Relaxed crystal structures

LiLuTeS (P3m1), relaxed in r2SCAN:
{"group": "P3m1", "cell": {"a": 4.133, "c": 6.914}, "sites": [["Li", "1a", 0, 0, 0], ["Lu", "1b", "1/3", "2/3", 0.4787], ["Te", "1c", "2/3", "1/3", 0.2015], ["S", "1a", 0, 0, 0.6543]]}

Li3LuI6 (C2), relaxed in r2SCAN:
{"group": "C2", "cell": {"a": 7.441, "b": 12.852, "c": 7.473, "beta": 108.64}, "sites": [["Li", "2a", 0, 0, 0], ["Li", "2a", 0, 0.3472, 0], ["Li", "2b", 0, 0.5249, 0.5], ["Lu", "2a", 0, 0.6728, 0], ["I", "4c", 0.235, 0.5077, 0.2492], ["I", "4c", 0.2467, 0.1677, 0.2383], ["I", "4c", 0.244, 0.8379, 0.2359]]}

Li4Lu2O5 (Cmmm), relaxed in r2SCAN:
{"group": "Cmmm", "cell": {"a": 4.383, "b": 13.327, "c": 4.383}, "sites": [["Li", "2a", 0, 0, 0], ["Li", "2c", 0.5, 0, 0.5], ["Li", "4i", 0, 0.3116, 0], ["Lu", "4j", 0, 0.1585, 0.5], ["O", "2d", 0, 0, 0.5], ["O", "4i", 0, 0.1574, 0], ["O", "4j", 0, 0.3327, 0.5]]}

LiLuTe2 (P3m1), relaxed in r2SCAN:
{"group": "P3m1", "cell": {"a": 4.33, "c": 7.483}, "sites": [["Li", "1a", 0, 0, 0], ["Lu", "1b", "1/3", "2/3", 0.4178], ["Te", "1a", 0, 0, 0.6347], ["Te", "1c", "2/3", "1/3", 0.1738]]}

LiLuTeS (R3m), relaxed in r2SCAN:
{"group": "R3m", "cell": {"a": 4.042, "c": 19.86}, "sites": [["Li", "3a", 0, 0, 0], ["Lu", "3a", 0, 0, 0.5163], ["Te", "3a", 0, 0, 0.7552], ["S", "3a", 0, 0, 0.2521]]}
